Relaxed structures from a DFT study of Te on As's site at the Ga core of the 30° Shockley partial in GaAs (F-43m)

They can include metastable forms and reference structures, such as a clean host or a free molecule. Learned potentials proposed many of the starting structures, and made any amorphous part.

The defect in the perfect supercell (As287Ga288Te), relaxed in r2SCAN:
576
Lattice="20.8284 -19.6372 0 20.8284 19.6372 0 0 0 16.0337" pbc="T T T"
As 20.833 -17.179 0
Ga 23.148 -16.363 0.001
As 16.201 -13.905 -0.001
As 23.143 -13.909 -0.001
Ga 18.516 -13.088 0
Ga 25.457 -13.094 0.001
As 11.571 -10.636 -0.001
As 18.514 -10.635 -0.001
As 25.454 -10.639 0
Ga 13.885 -9.817 0
Ga 20.828 -9.818 0
Ga 27.766 -9.825 0.003
As 13.885 -7.364 -0.001
As 20.827 -7.364 -0.001
As 27.765 -7.368 0
Ga 30.078 -6.559 0.016
Ga 9.258 -6.546 0
Ga 16.199 -6.546 -0.001
Ga 23.139 -6.546 0
As 9.258 -4.092 -0.001
As 16.199 -4.092 -0.001
As 23.137 -4.091 -0.002
As 30.039 -4.099 0.011
As 37.064 -4.098 0.03
Ga 4.635 -3.272 0
Ga 11.572 -3.275 0
Ga 18.511 -3.274 -0.001
Ga 25.447 -3.269 0
As 4.632 -0.819 0
As 11.572 -0.821 -0.001
As 18.512 -0.82 -0.001
As 25.45 -0.816 -0.001
As 32.391 -0.773 0.011
As 39.352 -0.813 0.002
Ga 0.012 0.005 0.001
Ga 6.946 -0.002 0
Ga 13.885 -0.004 0
Ga 20.824 0 0
Ga 27.759 0.008 0.006
Ga 34.724 0.013 0.017
As 6.944 2.452 0
As 13.886 2.451 0
As 20.826 2.454 -0.001
As 27.767 2.459 -0.001
As 34.716 2.462 -0.001
Ga 9.258 3.267 0.001
Ga 16.199 3.267 0
Ga 23.139 3.274 0
Ga 30.078 3.281 0
Ga 37.033 3.281 0.002
As 9.256 5.721 0
As 16.201 5.721 0.001
As 23.142 5.728 -0.001
As 30.084 5.732 -0.002
Ga 11.57 6.533 0.001
Ga 18.514 6.541 0.001
Ga 25.455 6.548 -0.001
Ga 32.399 6.549 0
As 11.57 8.99 0.002
As 18.517 8.996 0.001
As 25.457 9.001 -0.001
Ga 13.892 9.782 0.013
Ga 20.831 9.816 0
Ga 27.771 9.821 0
As 13.904 12.242 0.029
As 20.833 12.271 0.001
As 27.772 12.274 -0.001
Ga 23.148 13.092 0.001
As 23.149 15.546 0.001
Ga 18.552 16.371 0.012
Ga 32.288 -3.195 0.184
Ga 19.677 -16.36 2.005
As 19.673 -13.908 2.004
As 26.614 -13.912 2.004
Ga 15.043 -13.087 2.005
Ga 21.987 -13.091 2.005
As 15.043 -10.635 2.003
As 21.984 -10.637 2.004
As 28.925 -10.642 2.005
Ga 10.414 -9.817 2.004
Ga 17.357 -9.817 2.004
Ga 24.297 -9.82 2.005
As 10.415 -7.364 2.003
As 17.356 -7.364 2.003
As 24.296 -7.366 2.003
As 31.236 -7.374 2.013
Ga 33.544 -6.56 2.016
Ga 12.728 -6.546 2.004
Ga 19.669 -6.546 2.004
Ga 26.607 -6.548 2.007
As 5.789 -4.091 2.004
As 12.729 -4.092 2.003
As 19.668 -4.092 2.003
As 26.595 -4.093 2.008
As 33.568 -4.099 2.042
Ga 8.103 -3.274 2.004
Ga 15.042 -3.274 2.004
Ga 21.98 -3.272 2.004
Ga 28.896 -3.266 2.025
Ga 35.879 -3.254 2.016
As 1.163 -0.817 2.005
As 8.102 -0.82 2.004
As 15.042 -0.821 2.003
As 21.981 -0.818 2.003
As 28.921 -0.812 2.006
As 35.879 -0.808 2.012
Ga 3.478 0.001 2.005
Ga 10.415 -0.003 2.005
Ga 17.355 -0.003 2.004
Ga 24.292 0.003 2.005
Ga 31.225 0.029 2.024
Ga 38.198 0.009 2.007
As 3.474 2.455 2.004
As 10.415 2.451 2.004
As 17.357 2.451 2.004
As 24.297 2.456 2.003
As 31.237 2.474 2.009
As 38.189 2.46 2.005
Ga 5.788 3.271 2.005
Ga 12.728 3.266 2.005
Ga 19.669 3.271 2.004
Ga 26.608 3.278 2.005
Ga 33.556 3.281 2.007
As 12.729 5.721 2.005
As 19.671 5.726 2.004
As 26.612 5.73 2.003
As 33.557 5.732 2.003
Ga 8.099 6.54 2.005
Ga 15.045 6.53 2.008
Ga 21.985 6.545 2.004
Ga 28.925 6.55 2.003
As 15.05 8.984 2.015
As 21.987 9 2.004
As 28.928 9.003 2.003
Ga 10.41 9.805 2.007
Ga 17.361 9.812 2.006
Ga 24.3 9.819 2.004
As 17.363 12.27 2.008
As 24.302 12.273 2.004
Ga 19.679 13.09 2.006
Ga 26.616 13.092 2.004
As 19.689 15.545 2.014
Ga 22.001 16.367 2.008
As 20.831 -17.181 4.008
Ga 23.146 -16.363 4.009
As 16.201 -13.907 4.008
As 23.143 -13.91 4.008
Ga 18.515 -13.089 4.008
Ga 25.457 -13.093 4.009
As 11.571 -10.635 4.007
As 18.514 -10.636 4.008
As 25.455 -10.639 4.008
Ga 13.885 -9.817 4.008
Ga 20.827 -9.819 4.008
Ga 27.768 -9.822 4.01
As 13.885 -7.364 4.007
As 20.826 -7.365 4.007
As 27.766 -7.366 4.009
Ga 9.258 -6.546 4.008
Ga 16.199 -6.546 4.008
Ga 23.138 -6.546 4.008
Ga 30.075 -6.546 4.015
As 9.259 -4.092 4.008
As 16.198 -4.092 4.007
As 23.133 -4.092 4.009
As 30.079 -4.091 4.011
As 37.034 -4.091 4.011
Ga 4.635 -3.272 4.01
Ga 11.572 -3.275 4.008
Ga 18.511 -3.274 4.007
Ga 25.442 -3.27 4.013
Ga 32.388 -3.264 4.032
As 4.632 -0.818 4.008
As 11.572 -0.821 4.008
As 18.512 -0.821 4.007
As 25.45 -0.816 4.008
As 32.397 -0.811 4.01
As 39.348 -0.816 4.01
Ga 0.007 0.003 4.01
Ga 6.946 -0.001 4.009
Ga 13.886 -0.004 4.008
Ga 20.824 0 4.008
Ga 27.76 0.007 4.011
Ga 34.711 0.01 4.015
As 6.945 2.453 4.008
As 13.886 2.451 4.008
As 20.827 2.454 4.008
As 27.766 2.459 4.008
As 34.715 2.461 4.009
Ga 9.258 3.269 4.009
Ga 16.2 3.266 4.01
Ga 23.139 3.274 4.008
Ga 30.076 3.286 4.013
Ga 37.03 3.278 4.01
As 9.257 5.724 4.008
As 16.202 5.72 4.011
As 23.142 5.728 4.007
As 30.083 5.736 4.009
Ga 11.571 6.539 4.01
Ga 18.515 6.542 4.009
Ga 25.455 6.548 4.008
Ga 32.398 6.55 4.008
As 11.571 8.995 4.01
As 18.517 8.998 4.01
As 25.457 9.002 4.008
Ga 13.884 9.81 4.012
Ga 20.831 9.817 4.009
Ga 27.77 9.821 4.008
As 13.888 12.268 4.011
As 20.832 12.271 4.01
As 27.772 12.274 4.008
Ga 16.202 13.091 4.01
Ga 23.147 13.092 4.009
As 23.15 15.546 4.011
Ga 18.522 16.369 4.011
Ga 19.675 -16.361 6.012
As 19.672 -13.908 6.012
As 26.614 -13.911 6.012
Ga 15.043 -13.088 6.012
Ga 21.986 -13.091 6.012
As 15.043 -10.635 6.012
As 21.985 -10.637 6.012
As 28.926 -10.64 6.012
Ga 10.414 -9.817 6.012
Ga 17.356 -9.818 6.012
Ga 24.297 -9.82 6.012
As 10.415 -7.364 6.012
As 17.356 -7.365 6.011
As 24.295 -7.365 6.011
As 31.24 -7.367 6.011
Ga 12.729 -6.546 6.012
Ga 19.669 -6.546 6.012
Ga 26.606 -6.545 6.012
Ga 33.552 -6.549 6.013
As 5.791 -4.091 6.012
As 12.729 -4.092 6.012
As 19.666 -4.093 6.012
As 26.606 -4.091 6.011
As 33.561 -4.093 6.011
Ga 8.104 -3.274 6.013
Ga 15.042 -3.275 6.012
Ga 21.976 -3.272 6.012
Ga 28.915 -3.268 6.012
Ga 35.874 -3.266 6.013
As 1.162 -0.817 6.012
As 8.102 -0.82 6.012
As 15.042 -0.821 6.012
As 21.981 -0.818 6.012
As 28.923 -0.815 6.011
As 35.874 -0.814 6.012
Ga 3.477 0.001 6.013
Ga 10.416 -0.003 6.013
Ga 17.356 -0.004 6.013
Ga 24.292 0.004 6.012
Ga 31.233 0.01 6.012
Ga 38.19 0.006 6.013
As 17.358 2.449 6.012
As 3.474 2.455 6.012
As 10.415 2.452 6.012
As 24.296 2.457 6.011
As 31.239 2.462 6.011
As 38.188 2.458 6.012
Ga 5.788 3.271 6.013
Ga 12.729 3.268 6.013
Ga 19.669 3.271 6.013
Ga 26.607 3.278 6.012
Ga 33.554 3.281 6.012
As 12.729 5.723 6.012
As 19.672 5.726 6.012
As 26.612 5.731 6.011
As 33.556 5.732 6.011
Ga 8.099 6.542 6.013
Ga 15.042 6.539 6.013
Ga 21.985 6.545 6.013
Ga 28.924 6.554 6.012
As 15.045 8.996 6.013
As 21.987 8.999 6.012
As 28.927 9.006 6.012
Ga 10.41 9.813 6.013
Ga 17.358 9.816 6.013
Ga 24.301 9.819 6.013
As 17.359 12.272 6.013
As 24.302 12.273 6.012
Ga 19.675 13.092 6.013
Ga 26.616 13.092 6.013
As 19.676 15.546 6.013
Ga 21.991 16.366 6.013
As 20.831 -17.181 8.016
Ga 23.146 -16.363 8.017
As 16.201 -13.907 8.015
As 23.143 -13.91 8.016
Ga 18.515 -13.089 8.016
Ga 25.457 -13.093 8.016
As 11.571 -10.635 8.016
As 18.514 -10.636 8.016
As 25.455 -10.639 8.016
Ga 13.885 -9.817 8.016
Ga 20.827 -9.818 8.016
Ga 27.768 -9.822 8.015
As 13.886 -7.364 8.016
As 20.826 -7.365 8.016
As 27.766 -7.366 8.014
Ga 9.258 -6.546 8.017
Ga 16.199 -6.546 8.016
Ga 23.137 -6.546 8.016
Ga 30.075 -6.546 8.009
As 9.259 -4.092 8.017
As 16.198 -4.092 8.016
As 23.133 -4.092 8.014
As 30.078 -4.091 8.012
As 37.034 -4.091 8.014
Ga 4.636 -3.272 8.016
Ga 11.573 -3.274 8.017
Ga 18.511 -3.274 8.017
Ga 25.441 -3.27 8.011
Ga 32.388 -3.264 7.993
As 4.632 -0.818 8.016
As 11.572 -0.821 8.016
As 18.512 -0.821 8.017
As 25.45 -0.816 8.014
As 32.397 -0.811 8.012
As 39.348 -0.816 8.014
Ga 0.007 0.003 8.016
Ga 6.946 -0.001 8.017
Ga 13.886 -0.004 8.017
Ga 20.824 0 8.016
Ga 27.76 0.007 8.012
Ga 34.711 0.01 8.009
As 6.944 2.453 8.016
As 13.886 2.451 8.016
As 20.826 2.454 8.016
As 27.766 2.459 8.014
As 34.715 2.461 8.014
Ga 9.258 3.269 8.017
Ga 16.2 3.266 8.016
Ga 23.139 3.274 8.017
Ga 30.076 3.286 8.01
Ga 37.03 3.278 8.015
As 9.257 5.724 8.016
As 16.202 5.72 8.014
As 23.142 5.728 8.016
As 30.083 5.736 8.014
Ga 11.571 6.538 8.016
Ga 18.514 6.543 8.017
Ga 25.455 6.548 8.016
Ga 32.398 6.55 8.016
As 11.571 8.995 8.014
As 18.517 8.998 8.015
As 25.457 9.001 8.016
Ga 13.884 9.81 8.016
Ga 20.831 9.817 8.016
Ga 27.77 9.821 8.017
As 13.888 12.269 8.014
As 20.832 12.272 8.015
As 27.772 12.274 8.016
Ga 16.202 13.091 8.016
Ga 23.146 13.092 8.017
As 23.151 15.546 8.014
Ga 18.522 16.369 8.016
Ga 19.676 -16.36 10.02
As 19.673 -13.907 10.02
As 26.614 -13.912 10.02
Ga 15.043 -13.087 10.02
Ga 21.987 -13.091 10.02
As 15.043 -10.635 10.02
As 21.985 -10.637 10.02
As 28.925 -10.642 10.019
Ga 10.414 -9.817 10.021
Ga 17.357 -9.817 10.02
Ga 24.297 -9.82 10.02
As 10.415 -7.364 10.02
As 17.356 -7.364 10.02
As 24.295 -7.366 10.019
As 31.236 -7.374 10.011
Ga 33.542 -6.559 10.009
Ga 12.729 -6.546 10.021
Ga 19.669 -6.546 10.021
Ga 26.606 -6.547 10.017
As 5.789 -4.091 10.02
As 12.729 -4.093 10.021
As 19.668 -4.092 10.02
As 26.594 -4.092 10.014
As 33.567 -4.098 9.981
Ga 8.103 -3.274 10.021
Ga 15.042 -3.274 10.021
Ga 21.98 -3.272 10.021
Ga 28.895 -3.266 9.999
Ga 35.879 -3.254 10.009
As 1.163 -0.817 10.019
As 8.102 -0.82 10.02
As 15.042 -0.821 10.02
As 21.981 -0.818 10.02
As 28.92 -0.812 10.016
As 35.879 -0.808 10.011
Ga 3.477 0.002 10.021
Ga 10.416 -0.003 10.021
Ga 17.355 -0.003 10.021
Ga 24.292 0.003 10.019
Ga 31.225 0.029 9.999
Ga 38.198 0.009 10.018
As 3.474 2.455 10.02
As 10.415 2.451 10.02
As 17.357 2.451 10.02
As 24.297 2.456 10.02
As 31.237 2.474 10.014
As 38.189 2.46 10.019
Ga 5.788 3.271 10.021
Ga 12.728 3.266 10.021
Ga 19.669 3.271 10.021
Ga 26.608 3.278 10.019
Ga 33.556 3.281 10.017
As 12.729 5.721 10.019
As 19.672 5.726 10.02
As 26.612 5.73 10.02
As 33.557 5.732 10.019
Ga 8.099 6.54 10.021
Ga 15.044 6.531 10.018
Ga 21.985 6.545 10.021
Ga 28.925 6.55 10.02
As 15.05 8.985 10.011
As 21.987 9 10.02
As 28.928 9.003 10.02
Ga 10.41 9.804 10.018
Ga 17.361 9.813 10.021
Ga 24.301 9.819 10.021
As 17.361 12.271 10.018
As 24.302 12.273 10.02
Ga 19.678 13.09 10.02
Ga 26.616 13.092 10.021
As 19.689 15.545 10.011
Ga 22.001 16.367 10.018
Ga 32.288 -3.194 11.841
As 20.833 -17.179 12.024
Ga 23.148 -16.363 12.025
As 16.201 -13.905 12.024
As 23.144 -13.909 12.024
Ga 18.516 -13.088 12.024
Ga 25.457 -13.094 12.025
As 11.572 -10.636 12.024
As 18.514 -10.636 12.024
As 25.455 -10.639 12.024
Ga 13.885 -9.817 12.025
Ga 20.828 -9.818 12.025
Ga 27.767 -9.824 12.023
As 13.886 -7.364 12.024
As 20.827 -7.364 12.024
As 27.765 -7.367 12.023
Ga 30.077 -6.559 12.007
Ga 9.258 -6.546 12.025
Ga 16.199 -6.546 12.025
Ga 23.139 -6.546 12.024
As 9.259 -4.092 12.025
As 16.199 -4.092 12.024
As 23.137 -4.091 12.024
As 30.039 -4.098 12.011
As 37.064 -4.097 11.994
Ga 4.635 -3.272 12.025
Ga 11.572 -3.275 12.025
Ga 18.511 -3.274 12.025
Ga 25.447 -3.269 12.024
As 4.632 -0.819 12.024
As 11.572 -0.821 12.025
As 18.513 -0.82 12.025
As 25.45 -0.816 12.023
As 32.391 -0.772 12.011
As 39.352 -0.813 12.022
Ga 0.012 0.006 12.024
Ga 6.946 -0.002 12.025
Ga 13.885 -0.004 12.025
Ga 20.825 0 12.025
Ga 27.758 0.008 12.018
Ga 34.724 0.012 12.008
As 6.944 2.452 12.024
As 13.886 2.451 12.024
As 20.827 2.454 12.024
As 27.767 2.459 12.023
As 34.715 2.462 12.023
Ga 9.257 3.267 12.025
Ga 16.199 3.267 12.025
Ga 23.139 3.274 12.025
Ga 30.078 3.281 12.023
Ga 37.032 3.28 12.023
As 9.256 5.721 12.024
As 16.201 5.721 12.024
As 23.142 5.728 12.024
As 30.084 5.733 12.024
Ga 11.57 6.533 12.024
Ga 18.515 6.54 12.025
Ga 25.455 6.547 12.025
Ga 32.399 6.549 12.024
As 11.569 8.989 12.023
As 18.517 8.996 12.024
As 25.457 9.001 12.025
Ga 13.892 9.781 12.015
Ga 20.831 9.816 12.025
Ga 27.771 9.82 12.025
As 13.904 12.241 11.993
As 20.834 12.271 12.024
As 27.772 12.274 12.025
Ga 16.218 13.079 12.031
Ga 23.148 13.092 12.025
As 23.149 15.546 12.024
Ga 18.552 16.371 12.015
Ga 19.683 -16.354 14.029
As 19.675 -13.903 14.028
As 26.611 -13.915 14.029
Ga 15.043 -13.088 14.029
Ga 21.989 -13.088 14.029
As 28.915 -10.651 14.029
As 15.043 -10.635 14.028
As 21.986 -10.635 14.028
Ga 10.414 -9.817 14.029
Ga 17.357 -9.818 14.029
Ga 24.299 -9.819 14.029
As 10.415 -7.364 14.029
As 17.356 -7.364 14.028
As 24.298 -7.364 14.028
As 31.206 -7.395 14.028
Ga 33.555 -6.776 14.029
Ga 12.728 -6.546 14.029
Ga 19.669 -6.546 14.029
Ga 26.609 -6.546 14.029
As 5.789 -4.091 14.029
As 12.729 -4.093 14.029
As 19.669 -4.092 14.028
As 26.607 -4.091 14.028
Te 33.558 -4.091 14.028
Ga 8.103 -3.274 14.029
Ga 15.042 -3.274 14.029
Ga 21.98 -3.272 14.029
Ga 28.909 -3.254 14.029
Ga 36.09 -3.194 14.029
As 1.163 -0.817 14.029
As 8.102 -0.82 14.029
As 15.042 -0.821 14.029
As 21.982 -0.818 14.028
As 28.915 -0.808 14.028
As 35.889 -0.772 14.028
Ga 3.477 0.001 14.03
Ga 10.415 -0.003 14.03
Ga 17.355 -0.003 14.029
Ga 24.293 0.003 14.029
Ga 31.219 0.014 14.029
Ga 38.216 0.027 14.03
As 3.473 2.454 14.029
As 10.415 2.451 14.029
As 17.357 2.451 14.029
As 24.297 2.456 14.028
As 31.24 2.464 14.028
As 38.195 2.473 14.029
Ga 5.787 3.268 14.03
Ga 12.728 3.266 14.03
Ga 19.669 3.271 14.029
Ga 26.608 3.277 14.029
Ga 33.556 3.279 14.029
As 12.729 5.721 14.029
As 19.671 5.726 14.029
As 26.613 5.73 14.028
As 33.557 5.73 14.028
Ga 8.095 6.532 14.03
Ga 15.044 6.533 14.03
Ga 21.985 6.545 14.029
Ga 28.925 6.55 14.029
As 15.046 8.99 14.03
As 21.987 8.999 14.029
As 28.928 9.003 14.028
Ga 10.399 9.782 14.03
Ga 17.361 9.806 14.03
Ga 24.301 9.819 14.029
As 17.37 12.264 14.03
As 24.302 12.273 14.029
Ga 19.685 13.092 14.03
Ga 26.616 13.092 14.029
As 19.682 15.546 14.03
Ga 21.998 16.367 14.03
Ga 16.219 13.078 16.03
